Relaxed surfaces of YPO4 (P21/c)

Miller indices refer to the conventional cell with roughly a = 6.3 Å, b = 6.8 Å, c = 7.9 Å, beta = 126.1°. A slab's termination, or an adsorbate's site, needn't be the most stable one. Unless it was free, the lattice is the bulk crystal's, which may come from another functional.

A (011) slab (48 O, 12 P and 12 Y atoms), relaxed in r2SCAN:
72
Lattice="6.2908 0 0 1.6209 9.3116 0 0 0 30.0844" pbc="T T F"
O 4.16 2.064 7.653
O 6.23 3.493 8.441
P 5.208 2.372 8.72
Y 2.166 2.271 8.824
O 6.154 1.177 9.088
O 4.233 5.776 9.219
O 2.079 4.444 9.432
O 2.408 0.076 9.459
O 4.303 2.796 9.91
O 6.012 7.789 9.931
Y 6.26 5.409 10.044
P 3.022 5.492 10.071
O 2.012 6.668 10.203
P 4.96 8.758 10.516
Y 1.739 8.874 10.715
O 1.991 2.185 11.022
O 4.243 0.466 11.239
O 3.478 5.05 11.486
O 3.965 8.099 11.501
O 6.26 3.609 11.625
P 0.998 2.59 12.117
Y 4.065 2.68 12.133
O 6.035 6.191 12.22
O 6.486 1.321 12.493
O 1.468 7.951 12.892
O 1.945 3.091 13.202
Y 3.828 6.639 13.296
P 6.903 6.744 13.349
O 3.986 1.1 13.928
O 1.637 5.748 13.911
O 4.204 4.387 13.987
O 3.627 8.806 14.215
O 5.879 7.206 14.395
Y 6.17 0.48 14.719
O 5.994 2.815 14.697
P 2.924 0.524 14.876
P 4.988 3.857 15.208
O 1.917 1.566 15.388
Y 1.741 3.9 15.366
O 3.653 6.486 15.689
O 5.906 4.886 15.869
O 5.329 9.305 16.097
O 3.926 3.281 16.156
O 1.605 7.944 16.173
P 2.63 6.948 16.735
Y 5.705 7.052 16.788
O 5.966 1.29 16.882
O 1.774 5.741 17.192
O 1.426 3.059 17.591
O 3.498 7.501 17.865
Y 3.847 1.7 17.952
P 0.623 1.79 17.968
O 1.651 0.771 18.459
O 5.568 5.593 18.584
O 6.055 8.642 18.598
O 3.668 3.914 18.845
O 5.92 2.196 19.062
Y 1.503 4.818 19.369
P 4.573 4.934 19.568
O 1.229 7.024 19.882
P 6.511 8.2 20.014
Y 3.272 8.283 20.041
O 3.609 1.584 20.174
O 3.52 5.903 20.154
O 5.504 4.304 20.625
O 7.454 9.248 20.652
O 5.299 7.916 20.866
O 1.757 3.203 20.997
Y 5.746 2.109 21.261
P 2.704 2.009 21.364
O 1.681 0.887 21.644
O 3.752 2.317 22.431

A (010) slab (32 O, 8 P and 8 Y atoms), relaxed in r2SCAN:
48
Lattice="6.2908 0 0 1.6209 6.3865 0 0 0 28.8311" pbc="T T F"
O 4.515 1.692 7.827
O 2.195 2.877 8.063
P 3.23 1.89 8.628
O 2.371 0.602 8.801
Y 6.547 1.81 8.758
O 1.687 5.838 8.985
O 6.095 4.046 9.272
P 6.978 5.14 9.923
O 3.673 2.481 10.01
Y 3.827 4.968 10.008
O 5.93 6.121 10.462
O 6.359 1.718 11.027
O 1.601 4.605 11.051
O 2.021 0.19 11.603
Y 4.129 1.402 12.042
P 1.068 1.275 12.115
O 4.234 3.956 12.076
O 2.024 2.377 12.555
O 5.89 5.665 13.095
O 0.205 0.7 13.257
P 4.984 4.459 13.329
Y 1.726 4.571 13.386
O 5.999 3.359 13.698
O 3.895 4.715 14.379
O 4.017 1.671 14.452
O 1.912 3.028 15.133
Y 6.186 1.816 15.445
P 2.928 1.928 15.502
O 7.707 5.686 15.574
O 2.022 0.721 15.736
O 5.888 4.009 16.276
P 6.844 5.112 16.716
O 3.678 2.431 16.755
Y 3.783 4.984 16.789
O 5.891 6.196 17.229
O 6.31 1.782 17.78
O 1.553 4.669 17.804
O 1.981 0.266 18.37
Y 4.085 1.418 18.823
O 4.239 3.906 18.821
P 0.934 1.246 18.908
O 1.816 2.34 19.559
O 6.224 0.549 19.846
O 5.541 5.785 20.03
Y 1.364 4.576 20.073
P 4.682 4.497 20.203
O 5.717 3.51 20.768
O 3.397 4.695 21.004

A (10-1) slab (32 O, 8 P and 8 Y atoms), relaxed in r2SCAN:
48
Lattice="6.589 0 0 0 6.7763 0 0 0 28.3056" pbc="T T F"
O 6.284 2.029 7.839
O 3.777 1.649 8.308
P 5.143 2.058 8.843
Y 1.593 1.32 9.021
O 1.652 3.464 9.211
O 0.981 5.871 9.456
O 5.079 3.376 9.713
O 5.674 1.03 9.936
P 1.52 4.617 10.16
Y 5.023 5.655 10.482
O 3.319 0.521 10.712
O 2.861 4.822 10.909
O 1.246 1.535 11.33
O 0.522 4.339 11.342
P 2.597 1.101 11.92
Y 5.757 2.375 11.912
O 5.642 0.048 12.353
O 3.364 2.322 12.484
O 4.822 4.58 12.695
O 2.501 0.092 13.089
Y 2.327 4.469 13.151
P 5.562 5.739 13.434
O 0.868 2.757 13.642
O 0.33 5.367 14.001
O 5.286 1.979 14.304
O 4.748 6.145 14.663
P 0.054 2.351 14.871
Y 3.289 1.08 15.154
O 3.115 3.48 15.216
O 0.794 1.192 15.611
O 2.252 5.71 15.821
O 6.563 3.436 15.953
P 3.019 4.489 16.386
Y 6.447 5.763 16.394
O 5.094 0.951 16.964
O 4.369 4.923 16.976
O 2.755 1.434 17.397
O 2.297 3.909 17.594
Y 0.593 2.267 17.823
P 4.096 1.229 18.146
O 6.531 4.418 18.37
O 0.537 6.764 18.592
O 4.635 2.483 18.85
O 3.964 0.076 19.094
Y 4.023 4.708 19.285
P 0.472 5.447 19.462
O 1.839 5.037 19.998
O 5.921 5.417 20.466

A (20-1) slab (64 O, 16 P and 16 Y atoms), relaxed in r2SCAN:
96
Lattice="6.7763 0 0 0 13.1319 0 0 0 28.4823" pbc="T T F"
O 3.191 4.199 7.639
O 5.751 4.373 7.744
Y 1.093 3.474 7.877
O 2.283 1.537 8.06
O 6.673 1.422 8.331
P 4.424 4.476 8.508
O 1.207 12.3 8.517
P 1.23 0.661 8.726
O 0.275 8.196 9.123
O 4.207 5.856 9.22
O 4.508 8.612 9.193
Y 2.497 7.633 9.342
O 1.41 5.585 9.463
O 4.51 3.52 9.749
O 0.676 3.356 10.031
P 5.82 8.526 9.976
O 1.27 0.819 10.301
Y 5.766 1.742 10.372
O 3.326 11.615 10.623
O 5.742 12.537 10.576
P 1.108 4.695 10.657
Y 1.064 11.478 10.695
O 6.112 9.832 10.79
O 2.042 9.235 11.023
O 5.618 7.532 11.179
P 4.404 12.368 11.338
O 4.002 0.76 11.457
Y 4.499 5.419 11.503
O 2.891 7.053 11.45
O 2.315 4.387 11.565
O 0.023 5.189 11.616
Y 2.279 1.917 12.164
P 2.473 8.359 12.197
O 0.013 2.153 12.398
O 4.57 3.182 12.442
O 1.517 12.843 12.614
O 4.679 11.85 12.758
Y 5.903 8.985 12.974
O 0.608 10.679 13.014
O 1.319 7.951 13.149
O 3.58 8.943 13.066
P 5.734 2.75 13.347
Y 1.15 5.552 13.708
O 3.497 5.748 13.74
O 5.739 6.732 13.828
P 1.142 11.907 13.767
O 1.977 3.376 14.062
O 6.245 3.959 14.147
O 2.857 1.15 14.335
O 5.365 1.733 14.421
P 4.53 6.333 14.715
O 2.351 11.508 14.655
O 0.109 12.492 14.743
Y 4.538 12.688 14.774
P 2.346 2.359 15.135
O 4.707 10.29 15.333
O 0.192 9.298 15.416
O 3.996 7.562 15.468
Y 2.515 9.255 15.508
O 1.291 6.391 15.724
O 4.905 5.398 15.868
O 1.181 1.926 16.041
O 3.401 2.956 16.084
Y 5.668 3.192 16.318
P 5.861 9.882 16.285
O 5.703 0.722 16.917
O 3.411 13.052 16.866
O 0.614 4.349 17.025
O 6.28 11.188 17.032
Y 1.111 12.822 16.979
P 1.016 5.873 17.144
O 2.23 10.709 17.303
O 5.43 9.006 17.46
O 2.723 8.409 17.692
P 4.496 0.413 17.825
Y 4.453 6.763 17.787
O 2.353 5.704 17.906
O 6.714 6.625 17.86
Y 2.378 3.367 18.11
O 4.658 4.29 18.181
O 4.064 1.753 18.452
P 2.432 9.714 18.507
O 1.122 1.589 18.733
O 4.798 12.656 19.019
Y 5.885 10.607 19.14
O 1.12 9.628 19.29
O 0.819 12.385 19.262
O 3.664 10.045 19.359
P 4.618 4.448 19.756
P 1.035 0.632 19.974
O 4.595 5.941 19.966
O 3.285 3.687 20.151
O 5.671 3.572 20.422
Y 4.481 1.635 20.606
O 2.363 0.736 20.738
O 6.579 0.91 20.843

A (20-1) slab (96 O, 24 P and 24 Y atoms), relaxed in r2SCAN:
144
Lattice="6.7763 0 0 0 13.1319 0 0 0 34.6012" pbc="T T F"
O 3.174 4.228 7.628
O 5.736 4.392 7.744
Y 1.073 3.506 7.905
O 2.26 1.566 8.055
O 6.65 1.441 8.332
P 4.406 4.48 8.504
O 1.189 12.323 8.492
P 1.21 0.684 8.717
O 0.255 8.147 9.128
O 4.194 5.852 9.236
O 4.495 8.596 9.178
Y 2.488 7.607 9.319
O 1.401 5.56 9.475
O 4.485 3.508 9.73
P 5.801 8.507 9.971
O 0.633 3.361 10.062
O 1.258 0.826 10.292
Y 5.738 1.732 10.374
O 3.313 11.622 10.614
O 5.727 12.529 10.602
P 1.09 4.693 10.687
Y 1.056 11.489 10.658
O 6.107 9.82 10.766
O 2.054 9.242 10.965
O 5.575 7.534 11.19
O 2.858 7.045 11.44
P 4.387 12.348 11.362
O 3.993 0.738 11.518
Y 4.482 5.414 11.51
O 2.303 4.376 11.583
O 0.02 5.21 11.649
Y 2.264 1.916 12.204
P 2.439 8.365 12.151
O 6.758 2.113 12.403
O 4.531 3.143 12.392
O 1.516 12.873 12.596
O 4.645 11.791 12.771
Y 5.872 9.017 12.963
O 0.591 10.711 12.955
O 1.269 8.01 13.096
O 3.535 8.937 13.053
P 5.684 2.722 13.318
P 1.095 11.939 13.727
Y 1.115 5.523 13.8
O 3.486 5.786 13.774
O 5.771 6.691 13.859
O 2.027 3.383 14.074
O 6.185 3.951 14.074
O 5.306 1.744 14.421
O 2.78 1.149 14.461
P 4.545 6.34 14.737
O 2.27 11.541 14.653
O 0.041 12.532 14.677
Y 4.474 12.694 14.795
P 2.362 2.426 15.218
Y 2.41 9.187 15.309
O 0.043 9.409 15.313
O 4.538 10.335 15.362
O 4.095 7.616 15.468
O 1.466 7.021 15.6
O 4.856 5.408 15.918
O 1.161 2.086 16.134
O 0.75 4.794 16.072
O 3.43 2.987 16.175
Y 5.783 3.253 16.283
P 5.747 9.958 16.256
P 1.136 6.1 16.774
O 5.72 0.781 16.902
Y 1.073 12.791 16.853
O 3.43 13.048 16.903
O 6.153 11.24 17.013
O 2.018 10.671 17.175
O 5.406 9.031 17.426
O 2.765 8.462 17.589
O 2.332 5.789 17.699
O 0.042 6.654 17.699
Y 4.461 6.91 17.749
P 4.525 0.469 17.828
Y 2.394 3.316 18.318
P 2.359 9.743 18.345
O 0.041 3.582 18.426
O 4.138 1.776 18.53
O 4.549 4.483 18.467
O 1.468 1.161 18.683
O 4.854 12.68 19.002
O 0.706 12.085 19.133
O 1.15 9.367 19.239
O 3.431 10.293 19.288
Y 5.798 10.514 19.292
P 5.75 4.144 19.383
Y 1.086 7.007 19.806
P 1.157 0.229 19.864
O 3.43 7.169 19.925
O 5.659 8.16 19.948
O 6.168 5.421 20.14
O 1.918 4.825 20.18
O 2.796 2.619 20.527
O 5.415 3.187 20.527
O 2.383 13.011 20.742
O 0.097 0.783 20.828
Y 4.503 1.046 20.801
P 4.483 7.762 20.874
P 2.296 3.848 21.284
O 0.147 10.764 21.548
O 4.657 11.692 21.505
O 3.979 8.99 21.646
Y 2.483 10.685 21.639
O 1.257 7.91 21.83
O 4.904 6.828 22.006
O 1.143 3.426 22.209
O 3.37 4.457 22.199
Y 5.653 4.654 22.398
P 5.827 11.336 22.45
O 3.409 1.359 22.953
O 5.691 2.194 23.019
Y 1.093 1.155 23.092
O 0.604 5.832 23.083
P 0.999 7.353 23.239
O 6.246 12.656 23.161
O 2.187 12.167 23.411
O 5.442 10.46 23.637
O 2.719 9.881 23.835
P 4.479 1.876 23.914
Y 4.445 8.213 23.944
O 2.339 7.172 23.999
O 6.701 8.08 23.987
Y 2.35 4.837 24.227
O 4.646 5.744 24.309
O 4.021 3.209 24.539
P 2.413 11.195 24.63
O 1.097 3.061 24.871
O 4.789 1.009 25.126
Y 5.877 12.094 25.283
O 0.806 0.717 25.365
O 1.107 11.105 25.423
O 3.643 11.554 25.473
P 4.598 5.886 25.884
P 1.018 2.09 26.097
O 4.577 7.378 26.109
O 3.262 5.128 26.269
O 5.648 5.004 26.546
Y 4.462 3.063 26.696
O 2.348 2.178 26.857
O 6.563 2.342 26.974

A (111) slab (64 O, 16 P and 16 Y atoms), relaxed in r2SCAN:
96
Lattice="9.2462 0 0 1.7888 10.2623 0 0 0 27.837" pbc="T T F"
O 1.813 0.933 7.566
O 2.875 8.717 7.574
O 8.894 7.981 7.734
Y 1.603 7.04 8.063
P 3.427 9.897 8.402
O 10.016 4.784 8.669
Y 1.985 2.73 8.771
O 4.784 9.562 9.022
O 3.482 4.297 9.064
P 8.593 8.365 9.179
O 8.559 9.885 9.444
O 2.389 10.221 9.505
O 7.658 4.811 9.645
O 9.219 2.772 9.793
P 9.059 4.333 9.825
O 2.786 6.607 9.79
O 7.293 7.851 9.767
O 9.825 7.756 9.931
O 5.16 5.924 9.982
P 3.765 5.413 10.079
O 2.769 1.775 10.535
Y 6.343 9.952 10.492
Y 8.302 0.754 10.772
O 5.938 1.675 10.78
O 9.594 4.821 11.206
Y 6.855 6.069 11.332
O 3.283 5.08 11.517
O 5.669 8.147 11.702
O 5.774 4.024 11.808
Y 1.563 6.745 11.755
P 2.389 1.529 12.002
P 6.18 2.567 11.996
O 0.922 1.094 12.216
O 7.701 2.416 12.267
O 3.356 0.428 12.441
O 8.609 7.383 12.403
O 7.7 9.79 12.355
O 3.314 7.985 12.642
O 10.112 9.318 12.631
O 2.49 2.814 12.834
P 4.813 7.76 12.884
P 8.683 8.796 12.987
O 5.333 2.176 13.229
O 5.193 6.3 13.162
O 7.697 5.008 13.373
Y 9.455 3.361 13.472
Y 4.166 4.248 13.498
O 1.617 5.313 13.659
O 5.138 8.558 14.178
Y 2.589 9.623 14.339
Y 4.757 0.248 14.365
O 8.304 8.863 14.464
O 8.88 1.433 14.608
O 1.562 7.571 14.675
P 7.318 5.075 14.85
O 2.476 0.795 15.003
P 1.942 6.111 14.953
O 5.889 4.553 15.206
O 3.441 5.886 15.195
O 1.611 3.181 15.396
O 7.392 6.489 15.434
O 8.301 4.081 15.482
O 6.512 1.193 15.57
O 4.044 2.515 15.621
P 8.033 1.041 15.841
P 2.577 2.08 15.835
O 10.227 9.847 16.029
O 1.086 5.724 16.135
Y 5.192 7.126 16.082
O 3.472 8.791 16.32
Y 9.147 7.802 16.505
O 6.407 9.05 16.631
O 8.275 1.934 17.057
Y 5.91 2.855 17.065
O 2.198 1.834 17.302
Y 9.658 3.919 17.345
P 2.99 8.458 17.758
O 6.177 6.115 17.906
O 1.595 7.948 17.855
O 4.994 0.836 18.044
O 3.969 7.264 18.047
P 6.942 9.538 18.012
O 8.708 6.02 18.07
O 8.343 9.06 18.192
O 4.366 3.65 18.332
O 7.443 3.986 18.393
P 7.408 5.506 18.658
O 1.971 4.309 18.815
O 3.273 9.574 18.773
Y 2.981 0.878 19.066
O 5.985 9.087 19.168
P 3.328 3.974 19.435
Y 5.152 6.831 19.774
O 7.108 5.89 20.103
O 3.153 2.675 20.271
O 3.88 5.154 20.263

A (012) slab (64 O, 16 P and 16 Y atoms), relaxed in r2SCAN:
96
Lattice="6.2908 0 0 1.6209 14.982 0 0 0 27.1753" pbc="T T F"
O 0.35 2.514 7.577
O 2.686 3.612 7.632
O 4.163 9.535 7.934
O 2.155 14.682 8.34
P 1.406 3.263 8.379
Y 4.727 3.27 8.508
O 4.576 0.974 8.939
O 0.562 4.462 8.925
O 6.175 8.293 9.044
P 5.223 9.538 9.031
O 4.435 5.498 9.084
O 2.45 7.157 9.107
Y 2.173 9.441 9.134
O 6.243 10.689 9.075
P 7.264 14.854 9.303
O 6.382 13.616 9.487
Y 2.319 0.133 9.648
O 1.886 2.433 9.634
P 3.401 6.268 9.934
Y 6.502 6.321 10.144
O 4.333 9.653 10.303
O 2.063 11.313 10.39
O 0.135 0.247 10.605
O 3.937 12.985 10.617
O 4.484 3.192 10.727
O 2.433 5.345 10.705
O 4.316 7.046 10.895
Y 6.141 12.073 11.145
O 2.02 8.69 11.215
P 2.915 12.114 11.375
O 2.522 1.02 11.812
Y 2.206 3.404 11.887
O 6.161 4.759 11.876
P 5.313 3.472 11.985
O 5.916 14.266 12.033
O 1.863 12.93 12.134
O 6.289 9.872 12.214
O 6.346 2.381 12.275
O 6.542 7.441 12.41
P 1.045 8.774 12.405
Y 4.114 8.847 12.414
O 3.706 11.27 12.391
P 3.313 0.139 12.825
Y 0.039 0.135 12.892
O 4.244 3.615 13.073
O 2.051 5.175 13.449
O 4.06 6.796 13.625
O 1.994 8.957 13.578
O 5.917 12.155 13.597
O 3.851 14.315 13.55
O 4.24 0.955 13.726
O 2.047 2.515 14.103
P 2.978 5.991 14.35
Y 6.251 5.995 14.284
O 4.205 9.842 14.784
Y 3.797 12.265 14.761
P 6.867 12.338 14.771
O 7.66 13.671 14.765
O 6.236 3.749 14.9
O 6.048 8.181 15.041
O 1.623 11.239 14.961
O 1.996 6.846 15.142
P 0.978 2.657 15.191
O 6.421 1.371 15.299
Y 4.085 2.725 15.289
O 3.769 5.109 15.363
P 4.996 8.998 15.8
Y 1.771 9.038 16.03
O 5.892 12.421 15.96
O 3.596 14.066 16.28
O 1.807 2.938 16.448
O 3.858 0.785 16.47
O 6.155 5.883 16.571
O 3.975 8.127 16.558
O 5.849 9.798 16.786
O 3.579 11.459 16.872
Y 7.7 14.791 17.032
P 4.51 14.844 17.241
O 4.404 3.697 17.542
Y 3.972 5.997 17.527
O 1.53 7.496 17.688
P 6.938 6.258 17.872
Y 5.739 11.671 18.041
O 1.856 0.632 18.092
O 1.668 10.423 18.101
P 2.689 11.574 18.144
O 1.736 12.819 18.131
O 5.462 13.955 18.068
O 1.714 5.156 18.236
O 5.729 1.668 18.25
Y 1.564 2.86 18.667
P 4.885 2.867 18.796
O 5.757 6.429 18.836
O 3.749 11.576 19.242
O 3.605 2.518 19.543
O 5.941 3.616 19.598

A (001) slab (32 O, 8 P and 8 Y atoms), relaxed in r2SCAN:
48
Lattice="6.2908 0 0 0 6.7763 0 0 0 27.7156" pbc="T T F"
O 4.596 0.96 7.663
O 4.287 4.688 8.186
O 2.476 2.361 8.315
P 3.433 1.189 8.632
O 2.406 0.013 8.781
Y 0.173 1.145 8.961
O 0.072 3.403 8.988
Y 2.312 4.488 9.307
P 5.316 4.51 9.267
O 6.239 5.731 9.55
O 4.234 1.43 9.957
O 4.499 4.246 10.565
O 2.09 2.845 10.932
O 0.275 1.153 11.355
O 2.007 5.469 11.395
P 1.089 2.33 11.97
Y 4.138 2.381 12.034
O 4.001 6.769 12.333
O 0.041 3.376 12.363
Y 6.137 5.729 12.476
P 2.922 5.707 12.604
O 2.013 1.9 13.107
O 3.69 4.467 13.106
O 1.903 6.078 13.696
O 6.009 0.698 14.019
O 4.221 2.31 14.609
O 5.899 4.876 14.608
P 4.99 1.069 15.112
Y 1.775 1.047 15.239
O 3.911 0.008 15.383
O 1.58 3.4 15.353
P 0.531 4.446 15.745
Y 3.774 4.395 15.681
O 5.905 1.308 16.321
O 1.346 5.623 16.36
O 5.822 3.931 16.784
O 3.412 2.53 17.151
O 3.678 5.346 17.758
O 1.673 1.046 18.166
P 2.595 2.267 18.448
Y 5.6 2.288 18.408
O 1.549 3.373 18.727
Y 1.448 5.632 18.755
O 5.506 6.763 18.935
P 4.478 5.587 19.084
O 5.436 4.415 19.4
O 3.625 2.088 19.53
O 3.315 5.817 20.053

A (11-1) slab (48 O, 12 P and 12 Y atoms), relaxed in r2SCAN:
72
Lattice="6.589 0 0 -1.5475 9.1158 0 0 0 28.3599" pbc="T T F"
O 5.043 5.214 7.342
O 2.614 6.109 7.258
O 4.674 7.612 7.568
Y 0.611 5.325 7.852
P 4.017 6.24 7.876
O 2.854 0.394 8.322
O 1.789 3.588 8.537
Y -0.822 8.948 8.86
O 3.862 6.045 9.433
O 0.207 6.894 9.391
O 5.137 0.001 9.531
P 3.799 0.794 9.45
O 4.076 2.275 9.524
O -0.294 4.033 9.597
P 1.024 3.273 9.824
O 0.827 1.77 10.086
Y 4.235 4.152 10.69
O 3.145 0.265 10.775
P -0.01 6.922 10.92
O 1.788 3.808 11.065
O -0.827 8.233 11.133
O -0.802 5.782 11.526
O 1.335 6.828 11.632
Y 3.29 8.033 11.647
Y 1.724 1.195 12.256
O 5.934 3.301 12.272
O 3.715 2.381 12.364
O 5.802 0.839 12.571
O 3.34 5.41 12.565
P 5.113 2.184 12.924
Y 0.837 4.926 13.034
O 1.897 8.89 13.322
O 4.086 7.35 13.849
O 1.462 2.817 13.894
P 4.011 5.817 13.896
O 5.366 5.15 14.181
O -0.324 9.003 14.179
O 5.127 2.22 14.466
O 0.956 6.803 14.511
P 1.03 8.336 14.464
O 3.144 5.263 15.038
Y 5.752 0.111 15.326
P 1.476 2.853 15.436
O 0.787 4.198 15.789
O 1.701 8.743 15.795
O 2.874 2.656 15.996
O 0.655 1.737 16.088
Y 4.865 3.842 16.104
Y 1.751 6.12 16.713
O 3.707 7.325 16.728
O -0.745 8.371 16.834
O -0.72 5.921 17.227
O 4.801 1.23 17.295
P 5.052 7.231 17.44
O 3.444 4.772 17.585
Y 2.354 0.885 17.67
O 5.762 3.267 18.274
P 5.565 1.764 18.536
O 0.294 1.004 18.763
O 2.513 2.762 18.836
O 1.452 5.036 18.829
P 2.79 4.243 18.91
O 1.18 8.108 18.927
O 4.835 7.259 18.969
Y -0.725 5.205 19.5
O 4.8 1.449 19.823
O 3.735 4.643 20.038
P 1.025 7.913 20.483
Y 4.431 8.828 20.508
O 0.367 6.541 20.792
O -0.001 8.939 21.018
O 2.428 8.044 21.101
